Relaxed structures: amorphous Si57H26N17 at 2.455 g/cm³

A learned potential made each cell by melting and quenching, and DFT then relaxed it at 0 K.

A cell of the glass, at a fixed density (H31N21Si69), relaxed in r2SCAN+rVV10:
121
Lattice="11.5251 0 0 0 11.5251 0 0 0 11.5251" pbc="T T T"
Si 10.976 5.64 0.006
Si 8.843 2.077 0.142
Si 6.166 10.543 0.108
H 10.238 10.678 0.199
N 4.124 7.852 0.276
H 1.751 10.987 0.336
Si 6.313 3.786 0.439
N 6.902 7.259 0.531
H 1.308 8.885 0.619
N 9.757 6.693 0.755
Si 0.887 2.49 0.904
N 7.668 10.541 0.941
N 4.749 10.446 1.102
Si 4.258 0.593 1.235
H 7.083 4.764 1.244
Si 1.058 0.157 1.468
Si 1.039 5.799 1.678
Si 4.165 8.911 1.684
Si 6.066 1.922 1.823
Si 3.225 5.173 1.869
Si 1.207 8.136 1.878
Si 9.262 3.038 2.22
Si 6.865 7.463 2.245
Si 9.851 7.439 2.38
N 11.163 8.592 2.481
Si 8.144 10.061 2.535
N 8.361 8.329 2.62
N 2.665 8.849 2.586
Si 2.373 3.182 2.692
N 5.475 8.384 2.718
H 3.805 6.141 2.833
Si 11.183 10.295 2.82
N 9.585 10.93 2.827
Si 2.739 0.949 2.897
H 6.915 6.155 2.909
Si 10.908 4.63 2.972
Si 9.873 1.074 3.303
H 11.376 1.052 3.312
H 5.065 4.768 3.38
N 9.971 6.088 3.449
Si 5.606 3.404 3.499
N 6.926 10.565 3.664
Si 6.891 0.796 3.791
Si 7.877 3.672 4.044
Si 5.691 9.449 4.097
Si 2.702 9.299 4.298
N 4.198 10.221 4.441
H 2.294 5.552 4.546
Si 8.899 5.607 4.742
H 5.407 5.969 4.743
Si 2.165 4.095 4.825
Si 3.818 0.358 4.883
Si 0.716 10.507 4.877
Si 0.005 3.39 5.02
H 7.814 6.562 4.974
H 10.177 8.29 4.952
Si 8.626 1.71 5.064
Si 5.466 1.961 5.25
N 6.113 8.425 5.42
Si 5.057 7.035 5.7
Si 2.773 7.522 5.767
Si 0.46 1.132 5.917
Si 11.076 8.823 6.006
H 8.624 7.848 6.125
H 7.922 10.15 6.166
Si 10.534 5.015 6.344
Si 6.602 3.871 6.409
Si 7.514 8.747 6.389
H 5.702 0.019 6.641
Si 0.69 6.828 6.682
Si 2.642 1.057 6.783
Si 3.053 3.317 6.81
H 3.201 10.213 6.772
H 10.194 9.416 7.046
H 5.366 6.566 7.064
Si 8.471 1.23 7.347
H 7.317 5.927 7.584
Si 2.937 8.989 7.622
H 0.901 10.256 7.637
H 9.909 6.958 7.74
Si 6.393 0.28 7.948
Si 10.706 1.055 7.864
Si 8.223 3.477 8.026
Si 4.915 3.927 7.972
N 9.854 4.435 8.032
N 7.184 8.489 8.061
H 4.672 9.129 8.143
Si 1.67 3.819 8.614
Si 7.134 6.88 8.698
Si 6.093 9.623 8.75
Si 11.028 3.151 8.808
Si 1.303 6.081 8.845
Si 9.878 6.066 8.915
Si 0.539 11.033 8.909
Si 2.739 0.212 8.996
H 3.612 10.536 8.993
H 0.784 8.307 9.138
Si 5.49 2.014 9.246
H 9.952 8.801 9.165
N 2.883 6.653 9.403
Si 4.348 5.667 9.47
N 5.667 6.789 9.589
N 8.456 6.488 9.784
Si 11.248 9.1 9.807
N 11.315 6.169 9.86
Si 7.411 3.001 10.127
H 8.565 11.024 10.053
H 2.412 9.171 10.365
N 6.042 9.333 10.424
Si 3.738 1.415 10.63
Si 2.74 7.782 10.728
Si 2.435 3.242 10.79
H 6.171 0.29 10.885
Si 5.65 7.753 11.005
H 8.738 8.734 11.034
Si 10.675 3.312 11.112
H 11.184 8.838 11.244
Si 8.485 7.317 11.314
H 1.662 7.059 11.412
Si 4.203 4.578 11.479
Si 8.913 11.286 11.484

A cell of the glass, at a fixed density (H32N20Si69), relaxed in r2SCAN+rVV10:
121
Lattice="11.503 0 0 0 11.503 0 0 0 11.503" pbc="T T T"
Si 10.358 1.45 0.066
N 5.844 4.552 0.519
H 9.022 4.982 0.465
N 0.229 0.586 0.663
Si 6.054 6.295 0.729
N 1.573 2.958 0.839
H 10.957 5.855 0.804
Si 11.377 10.369 0.789
Si 1.755 1.252 0.984
Si 2.124 7.493 1.041
Si 2.981 3.841 1.148
H 4.731 6.907 1.062
H 5.943 9.013 1.222
N 5.077 11.442 1.161
N 9.205 1.413 1.306
Si 8.518 11.323 1.341
Si 4.66 9.762 1.417
N 9.789 10.184 1.44
H 10.115 7.541 1.588
H 7.902 8.483 1.656
N 4.095 2.764 1.869
H 11.249 4.003 1.931
N 6.712 2.291 2.037
Si 5.618 3.592 1.974
H 8.693 3.903 2.045
Si 9.307 8.671 2.081
Si 6.031 0.738 2.321
Si 8.389 2.489 2.316
Si 3.102 5.788 2.347
Si 1.163 9.173 2.297
N 2.381 0.792 2.489
N 7.409 11.25 2.633
Si 7.018 6.536 2.888
H 0.066 8.59 3.126
Si 3.611 1.76 3.175
Si 11.16 4.374 3.353
Si 5.207 5.203 3.531
Si 3.913 8.881 3.5
Si 1.601 11.115 3.471
H 9.815 11.291 3.483
H 9.333 8.766 3.558
N 5.004 0.936 3.704
H 8.726 2.197 3.72
Si 9.145 5.637 3.657
Si 6.139 8.417 3.979
H 3.09 2.6 4.235
Si 7.224 10.451 4.181
Si 11.025 0.078 4.253
Si 1.717 5.245 4.303
H 9.703 6.881 4.267
H 3.96 10.03 4.445
Si 11.143 2.341 4.564
Si 2.209 7.529 4.744
H 2.355 11.204 4.745
Si 6.005 0.716 5.098
Si 3.899 4.651 5.362
Si 8.201 4.76 5.552
Si 7.449 2.528 5.719
H 2.68 2.334 5.767
Si 0.216 8.338 5.875
Si 8.655 10.161 5.914
H 2.446 9.358 5.982
Si 1.266 2.445 6.202
Si 9.347 7.96 6.194
Si 5.716 8.174 6.217
Si 9.652 2.189 6.342
Si 3.86 6.784 6.271
Si 10.929 10.528 6.428
Si 7.451 6.707 6.591
Si 0.765 4.822 6.682
Si 4.244 3.113 7.137
Si 10.008 4.33 7.055
Si 2.74 10.241 7.143
H 7.803 10.597 7.082
Si 1.101 0.368 7.266
Si 5.362 0.858 7.288
H 9.995 1.07 7.265
Si 5.009 10.022 7.618
Si 0.87 7.034 7.683
Si 7.093 2.248 8.001
N 10.374 10.204 8.134
Si 2.302 3.756 8.299
H 2.106 9.581 8.329
Si 3.039 7.214 8.353
Si 9.587 8.691 8.374
Si 5.874 4.104 8.549
H 3.308 0.925 8.746
Si 7.209 5.956 8.709
H 8.273 1.788 8.772
N 0.83 0.325 9.003
Si 9.389 5.3 9.025
Si 10.839 7.066 9.386
Si 4.546 8.584 9.402
Si 10.956 10.966 9.512
N 1.676 2.77 9.573
Si 2.16 1.139 9.656
H 7.071 0.215 9.783
Si 2.797 5.479 9.756
H 4.815 11.142 10.124
Si 6.384 7.441 10.221
Si 8.18 8.855 10.179
N 9.73 0.395 10.331
H 0.62 9.154 10.418
H 6.353 1.725 10.553
Si 8.149 11.12 10.603
Si 5.188 3.677 10.682
N 1.312 5.142 10.669
N 11.38 9.785 10.683
N 5.415 1.996 10.841
H 8.138 3.079 10.842
H 3.854 5.721 10.79
Si 0.849 3.514 10.873
Si 9.283 4.023 10.861
H 2.254 9.992 10.875
N 10.712 3.052 11.065
H 3.643 3.675 11.098
Si 4.508 0.599 11.198
N 2.81 0.816 11.203
H 9.05 8.204 11.199
Si 3.291 9.018 11.249
Si 0.412 6.472 11.358

A cell of the glass, at a fixed density (H31N21Si69), relaxed in r2SCAN+rVV10:
121
Lattice="11.5251 0 0 0 11.5251 0 0 0 11.5251" pbc="T T T"
N 0.459 0.346 0.085
Si 5.93 10.007 0.055
H 4.374 7.893 0.278
N 11.086 6.065 0.356
Si 8.146 10.295 0.423
N 1.966 7.225 0.482
Si 1.435 1.717 0.638
Si 4.178 4.3 0.586
Si 0.843 10.248 0.604
H 6.519 6.003 0.666
Si 7.794 2.88 0.821
Si 3.123 8.449 0.779
N 0.58 3.195 0.911
Si 9.454 6.199 0.935
N 4.89 1.504 1.015
H 5.516 9.385 1.337
H 3.868 10.782 1.68
Si 5.767 2.837 1.768
Si 9.554 1.404 1.977
Si 3.863 0.646 2.091
N 2.193 1.176 2.11
Si 9.153 4.221 2.107
H 5.243 6.77 2.133
Si 11.069 3.095 2.275
N 0.971 10.161 2.281
H 10.247 10.321 2.45
N 3.373 8.571 2.516
Si 8.793 7.662 2.632
Si 8.797 10.014 2.58
Si 3.146 4.304 2.743
H 7.37 7.203 2.674
H 0.529 5.839 2.857
H 1.767 3.895 3.039
Si 1.318 0.092 3.163
Si 4.295 7.218 3.172
H 6.149 4.609 3.251
N 3.117 5.96 3.347
Si 2.012 9.241 3.319
Si 8.15 0.502 3.603
H 0.17 3.093 3.611
H 3.996 3.447 3.618
N 4.545 0.727 3.672
H 0.139 0.705 3.783
Si 6.006 1.661 3.808
H 6.38 9.864 3.804
Si 1.489 6.301 3.903
N 1.186 8 4.147
N 2.334 10.701 4.239
Si 8.932 3.716 4.329
Si 6.837 4.637 4.601
N 5.215 7.704 4.587
H 11.075 9.989 4.627
Si 9.503 7.253 4.777
Si 3.878 11.166 4.835
H 1.969 1.838 4.88
Si 5.431 9.428 4.875
Si 11.37 8.619 5.139
H 8.606 10.31 5.292
Si 9.229 1.577 5.363
H 4.222 5.123 5.387
Si 6.517 6.822 5.413
Si 10.121 5.165 5.539
N 7.998 7.795 5.517
Si 0.9 4.959 5.736
Si 6.092 2.79 5.839
Si 2.002 2.926 5.906
H 3.008 6.888 6.052
Si 4.101 3.871 6.19
Si 7.951 9.364 6.213
N 6.276 9.704 6.382
Si 10.982 0.804 6.776
H 3.959 8.79 7.049
Si 3.779 0.256 7.057
Si 2.855 7.802 7.211
Si 0.868 8.958 7.166
Si 7.756 1.701 7.251
Si 8.717 5.104 7.362
Si 1.477 11.162 7.377
Si 6.538 6.024 7.572
H 11.272 6.89 7.585
N 8.849 9.569 7.643
Si 5.504 10.368 7.819
Si 1.465 5.038 7.998
Si 9.412 11.157 8.053
Si 1.772 2.788 8.202
Si 4.697 4.813 8.233
Si 10.117 6.514 8.433
H 0.101 8.862 8.425
Si 11.076 2.276 8.649
Si 8.925 3.201 8.566
H 0.156 5.114 8.682
Si 3.732 1.695 8.94
Si 3.107 6.317 8.941
Si 8.944 8.361 8.888
Si 6.675 0.552 8.956
H 3.119 9.551 9.031
N 1.365 11.264 9.147
Si 6.99 7.357 9.373
Si 5.385 8.894 9.628
N 10.209 10.882 9.584
H 7.867 11.358 9.551
H 10.279 5.976 9.793
H 0.609 7.312 9.827
H 4.171 8.05 9.789
Si 11.521 0.411 9.914
Si 5.061 3.35 10.004
Si 2.713 10.598 9.978
N 3.779 0.401 10.13
H 11.348 4.064 10.21
Si 7.416 3.771 10.274
H 9.427 1.507 10.379
Si 9.841 9.537 10.613
Si 5.258 0.633 11.038
H 2.403 2.076 11.129
Si 7.545 5.95 11.102
Si 2.624 5.812 11.198
Si 0.423 7.463 11.288
Si 0.503 4.615 11.407
Si 8.658 0.936 11.503
N 11.264 9.043 11.508
N 2.424 9.837 11.505

A cell of the glass, at a fixed density (H32N20Si69), relaxed in r2SCAN+rVV10:
121
Lattice="11.503 0 0 0 11.503 0 0 0 11.503" pbc="T T T"
Si 5.687 4.146 0.005
Si 10.75 8.428 0.164
Si 8.594 10.457 0.165
H 5.501 1.384 0.601
Si 4.945 8.155 0.638
Si 2.735 0.537 0.762
Si 8.005 1.798 0.796
Si 4.988 0.012 0.882
N 9.592 9.372 1.048
N 7.803 0.104 1.179
Si 2.785 7.738 1.203
H 0.064 7.808 1.394
Si 0.687 11.351 1.538
Si 2.63 2.665 1.588
Si 8.856 5.85 1.607
H 2.181 9.034 1.582
H 10.28 6.33 1.726
Si 6.577 3.366 1.982
Si 0.392 3.494 1.995
N 7.988 7.318 1.977
H 0.544 10.032 2.198
H 5.239 11.007 2.258
Si 9.723 2.343 2.384
H 3.827 5.144 2.389
Si 6.29 7.437 2.371
H 0.356 0.885 2.538
Si 8.88 8.706 2.47
H 5.86 6.05 2.695
H 2.684 11.023 2.868
Si 7.865 11.497 2.909
Si 4.655 2.575 3
Si 2.995 6.245 2.984
Si 0.056 7.443 3.082
Si 8.542 4.245 3.219
N 7.833 9.819 3.241
N 9.341 0.847 3.317
Si 0.89 5.269 3.465
N 10.156 8.368 3.593
H 1.151 8.23 3.694
H 2.646 8.867 3.927
H 2.242 1.508 4.011
Si 6.392 9.006 4.027
Si 6.074 1.031 4.067
Si 2.803 10.304 4.168
Si 10.365 4.862 4.689
Si 4.307 7.206 4.697
Si 4.967 10.636 4.832
Si 9.773 0.756 4.968
Si 7.608 5.443 5.032
Si 4.12 3.353 5.096
Si 1.444 1.096 5.186
N 11.288 1.494 5.175
Si 10.079 9.064 5.155
N 1.547 10.886 5.206
Si 1.899 4.065 5.323
Si 5.338 5.273 5.404
H 0.54 6.393 5.493
Si 7.282 7.667 5.635
N 9.593 10.654 5.611
H 8.859 1.588 5.8
H 8.927 8.199 5.818
Si 11.353 3.098 5.851
N 11.488 8.809 6.07
Si 6.264 1.842 6.308
N 4.545 2.198 6.349
H 4.881 10.532 6.321
H 2.041 1.491 6.489
Si 0.766 7.349 6.6
Si 0.884 10.173 6.622
H 7.08 10.257 6.567
Si 9.264 5.398 6.702
Si 3.093 7.42 6.67
H 2.001 9.696 7.427
Si 9.664 10.667 7.385
N 8.927 3.885 7.516
Si 6.851 11.415 7.48
Si 2.186 4.154 7.615
N 11.34 11.113 7.647
Si 5.805 5.41 7.654
Si 7.237 3.547 7.759
Si 6.593 7.602 7.846
H 9.443 9.268 7.824
Si 3.767 2.484 7.884
Si 10.453 3.246 8.042
Si 4.486 8.615 8.069
N 8.429 0.111 8.166
Si 10.883 6.411 8.174
Si 3.603 5.791 8.288
H 1.269 1.763 8.565
H 2.138 11.173 8.657
H 4.902 2.902 8.784
Si 5.101 10.686 8.826
Si 0.21 0.791 8.879
N 10.3 1.786 8.909
H 1.616 8.343 8.855
Si 3.292 0.536 8.997
Si 0.527 4.657 9.212
H 4.06 8.067 9.396
H 5.55 6.463 9.516
Si 8.978 0.957 9.566
Si 7.78 8.128 9.84
H 3.051 3.103 10.119
Si 7.346 3.462 10.058
Si 9.787 7.021 10.084
Si 2.417 5.851 10.303
Si 1.736 8.758 10.259
H 2.867 0.837 10.519
H 2.829 9.739 10.471
N 7.917 1.882 10.558
N 9.648 11.284 10.624
N 7.441 9.587 10.727
H 7.148 7.032 10.85
N 0.288 9.495 10.816
Si 5.73 9.945 10.906
Si 11.357 11.198 10.904
Si 9.026 4.967 10.961
Si 5.588 6.347 10.969
H 10.898 2.426 11.094
N 2.024 7.317 11.181
Si 11.105 3.89 11.285
Si 3.372 3.973 11.306

A cell of the glass, at a fixed density (H31N21Si69), relaxed in r2SCAN+rVV10:
121
Lattice="11.5251 0 0 0 11.5251 0 0 0 11.5251" pbc="T T T"
Si 5.465 3.723 0.039
N 10.731 10.917 0.391
Si 2.427 11.202 0.392
N 6.439 2.371 0.546
H 7.909 5.318 0.639
H 5.95 4.965 0.695
Si 9.117 11.418 0.747
N 9.027 1.65 0.781
Si 5.437 7.612 0.833
Si 0.374 4.302 0.99
Si 5.872 9.908 1.137
H 1.301 9.487 1.16
N 10.63 8.269 1.277
Si 3.594 6.37 1.516
Si 11.405 9.77 1.5
Si 3.805 2.836 1.558
H 6.505 6.909 1.575
H 8.252 7.32 1.632
H 0.21 1.066 1.707
Si 7.738 2.332 1.721
H 1.185 5.319 1.7
H 2.388 3.27 1.848
H 2.406 7.097 2.031
Si 3.899 10.557 2.131
N 11.033 3.453 2.23
Si 9.524 7.488 2.322
N 8.8 10.846 2.342
N 8.173 3.88 2.416
H 7.3 1.475 2.84
Si 4.619 4.666 2.792
Si 0.022 1.928 2.874
Si 9.76 4.327 2.962
N 10.141 6.012 2.959
Si 7.312 10.187 2.971
Si 4.053 1.13 3.122
N 11.345 10.306 3.125
Si 6.903 4.615 3.375
H 9.48 8.348 3.524
Si 4.208 8.58 3.52
H 7.522 8.811 3.479
Si 9.928 11.158 3.595
N 10.303 1.271 3.917
N 7.192 6.26 3.864
N 0.791 7.748 3.918
Si 2.037 1.754 4.087
H 2.613 5.991 4.207
Si 11.239 6.428 4.259
Si 0.618 9.41 4.332
H 9.802 3.978 4.373
H 8.033 6.468 4.4
H 1.995 9.952 4.429
H 2.343 3.149 4.532
H 0.487 5.191 4.461
Si 5.738 6.956 4.529
Si 2.43 7.428 4.486
H 9.383 10.587 4.819
Si 5.404 1.446 4.999
Si 6.767 11.137 5.043
Si 4.468 4.937 5.069
Si 6.288 3.535 5.317
H 8.615 2.632 5.369
Si 5.243 9.465 5.405
Si 9.932 1.966 5.48
N 10.398 6.848 5.713
H 11.067 2.883 5.781
N 6.16 8.006 5.856
N 11.413 9.562 5.873
H 9.642 4.369 6.004
Si 2.09 0.547 6.107
H 1.516 5.192 6.115
H 4.48 1.265 6.163
Si 10.323 8.385 6.508
N 8.694 8.894 6.505
H 7.047 3.54 6.599
Si 2.79 4.625 6.619
Si 9.667 5.63 6.728
Si 3.473 10.172 6.707
Si 2.515 8.007 6.767
Si 8.106 10.522 6.908
Si 0.25 10.952 6.908
N 7.981 6.055 6.976
Si 7.472 7.717 6.956
H 5.242 6.204 7.063
Si 9.804 0.554 7.335
Si 2.275 2.486 7.428
H 6.594 1.244 7.576
Si 3.911 6.421 7.687
H 8.529 3.783 8.068
N 10.822 8.048 8.111
Si 7.498 4.865 8.205
Si 0.859 7.199 8.241
Si 11.167 5.238 8.518
N 7.141 8.133 8.586
Si 4.671 10.453 8.64
Si 5.573 1.065 8.662
Si 0.54 3.157 8.777
Si 6.855 9.825 8.821
Si 3.931 2.528 8.961
Si 0.954 10.504 9.088
Si 5.513 4.148 9.25
Si 10.504 1.586 9.362
H 9.416 9.913 9.375
Si 10.665 9.109 9.474
N 7.872 5.706 9.666
Si 4.518 6.128 9.849
Si 7.218 7.238 10.024
Si 2.94 10 10.074
Si 1.618 7.23 10.47
Si 6.791 1.399 10.589
H 2.824 8.388 10.563
Si 8.822 2.436 10.677
N 5.622 7.191 10.668
Si 0.321 0.314 10.892
Si 1.534 3.228 10.867
Si 10.714 5.472 10.858
Si 3.186 1.663 10.995
Si 8.563 4.799 10.96
H 8.067 7.924 11.026
Si 7.288 10.71 10.988
Si 2.792 5.337 11.112
Si 10.997 7.693 11.235

A cell of the glass, at a fixed density (H32N20Si69), relaxed in r2SCAN+rVV10:
121
Lattice="11.503 0 0 0 11.503 0 0 0 11.503" pbc="T T T"
Si 0.165 5.123 0.09
H 5.82 4.187 0.227
Si 8.806 5.766 0.236
H 4.942 7.168 0.313
Si 7.028 10.668 0.473
N 7.492 6.852 0.649
Si 4.553 1.596 0.698
Si 8.262 1.655 0.686
Si 10.861 7.15 0.748
H 10.031 9.586 0.809
Si 2.619 2.835 0.892
Si 1.553 8.334 1.046
H 3.228 5.767 1.125
H 5.958 9.846 1.053
Si 2.331 10.515 1.369
Si 8.876 3.725 1.542
Si 0.366 0.163 1.662
N 7.502 0.351 1.689
H 8.145 9.012 1.899
Si 11.12 3.844 1.97
H 4.7 8.984 2.022
Si 7.69 7.618 2.21
Si 1.102 2.181 2.446
H 6.426 5.404 2.459
Si 3.476 5.581 2.572
Si 5.618 2.317 2.672
H 9.204 10.377 2.741
Si 7.071 4.137 2.902
H 4.439 6.696 2.899
Si 9.877 7.019 2.969
Si 5.711 8.641 3.059
Si 1.744 7.833 3.242
Si 10.547 10.689 3.267
Si 7.241 0.004 3.377
H 4.44 0.195 3.404
Si 3.125 11.058 3.48
Si 4.022 3.611 3.565
N 6.226 1.271 3.908
Si 10.954 5.125 3.877
Si 11.219 8.641 3.941
N 6.456 9.985 3.879
H 10.476 2.043 4.036
Si 1.692 5.673 4.108
H 4.592 8.277 4.118
H 8.416 0.14 4.241
H 7.218 4.257 4.375
Si 1.98 3.077 4.49
Si 3.049 9.067 4.599
Si 10.95 0.854 4.833
H 5.76 6.599 4.849
Si 1.782 0.845 4.893
H 8.84 3.358 5.349
H 4.167 0.984 5.507
Si 5.628 1.201 5.506
H 7.931 6.497 5.594
Si 6.571 9.746 5.614
Si 10.199 3.846 5.74
Si 4.586 3.877 5.792
N 8.208 9.111 5.93
Si 2.711 6.449 6.059
Si 5.053 6.967 6.1
Si 11.243 8.524 6.229
N 5.808 2.708 6.343
N 6.373 11.342 6.283
H 8.898 0.139 6.364
N 5.378 8.712 6.406
Si 8.506 7.499 6.517
N 10.203 7.236 6.72
Si 2.085 8.701 6.723
H 7.927 4.757 6.775
H 9.942 4.887 6.768
Si 9.014 10.3 6.929
Si 10.916 1.978 7.036
Si 2.681 3.406 6.963
N 10.675 9.941 7.092
H 5.647 6.2 7.199
H 4.007 10.86 7.178
Si 1.747 1.02 7.306
Si 4.182 9.428 7.522
N 7.513 4.553 7.679
Si 6.68 3.058 7.776
Si 1.444 5.299 7.831
Si 0.711 10.47 7.768
Si 6.804 0.084 7.947
N 7.568 1.613 8.055
N 7.812 7.344 8.097
Si 11.031 6.663 8.158
N 7.867 10.28 8.285
H 4.12 6.5 8.497
Si 9.173 1.762 8.658
H 5.625 0.067 8.834
Si 0.328 3.359 8.788
Si 3.892 3.096 8.922
Si 7.596 5.802 8.858
N 5.606 3.354 9.071
Si 7.687 8.767 9.098
Si 3.077 0.983 9.292
H 9.105 3.093 9.312
Si 2.985 6.058 9.346
Si 10.404 4.967 9.586
N 6.208 5.95 9.868
Si 4.622 9.325 9.863
Si 0.912 9.644 9.949
Si 10.689 8.068 10.032
N 3.713 4.578 10.14
N 8.774 5.37 10.051
N 6.265 8.672 10.131
N 9.074 8.707 10.087
Si 5.494 4.496 10.326
Si 1.454 2.176 10.459
Si 2.706 8.078 10.547
Si 9.585 0.579 10.571
H 6.51 11.428 10.814
Si 0.275 0.236 10.889
H 3.208 4.299 11.025
H 5.314 2.212 11.097
Si 6.212 7.193 11.061
Si 3.807 11.162 11.139
H 7.185 2.051 11.237
H 1.613 5.198 11.288
Si 9.05 9.961 11.265
